Relaxed structures from a DFT study of gaseous PtMe3; name: trimethylplatinum

They can include metastable forms and fragments. An ion may have rearranged or come apart. Learned potentials proposed many of the starting structures.

The neutral form of PtMe3 (3 C, 9 H and 1 Pt atoms, doublet), relaxed in ωB97X-D3(BJ):
13
pbc="F F F"
Pt -0.213 -0.576 0.31
C -1.428 0.697 1.379
H -1.035 0.726 2.412
H -1.444 1.716 0.965
H -2.454 0.289 1.396
C 1.323 0.678 0.184
H 1.071 1.48 -0.527
H 1.519 1.108 1.179
H 2.209 0.128 -0.169
C 0.07 -1.43 -1.542
H 0.951 -2.094 -1.459
H 0.247 -0.684 -2.331
H -0.815 -2.038 -1.8

The cation of PtMe3 (3 C, 9 H and 1 Pt atoms, charge +1, singlet), relaxed in ωB97X-D3(BJ):
13
pbc="F F F"
Pt 0.205 -0.728 0.631
C -1.352 0.453 0.995
H -1.158 0.907 1.982
H -1.471 1.221 0.22
H -2.23 -0.215 1.034
C 1.571 0.679 0.308
H 1.221 1.429 -0.413
H 1.77 1.135 1.293
H 2.462 0.148 -0.069
C -0.205 -1.181 -1.261
H 0.683 -1.714 -1.639
H -0.415 -0.284 -1.857
H -1.082 -1.85 -1.225

The anion of PtMe3 (3 C, 9 H and 1 Pt atoms, charge -1, singlet), relaxed in ωB97X-D3(BJ):
13
pbc="F F F"
Pt -0.567 -0.313 -0.048
C -1.401 0.695 1.606
H -0.829 0.525 2.544
H -1.443 1.796 1.459
H -2.447 0.375 1.824
C 1.157 0.656 0.115
H 1.363 1.199 -0.827
H 1.152 1.379 0.951
H 1.973 -0.073 0.277
C 0.155 -1.392 -1.719
H 1.053 -2.006 -1.486
H 0.437 -0.736 -2.571
H -0.602 -2.104 -2.122
